Relaxed crystal structures

Mo3Ir (Pm-3n), relaxed in LDA:
{"group": "Pm-3n", "cell": {"a": 4.913}, "sites": [["Mo", "6c", 0.25, 0, 0.5], ["Ir", "2a", 0, 0, 0]]}
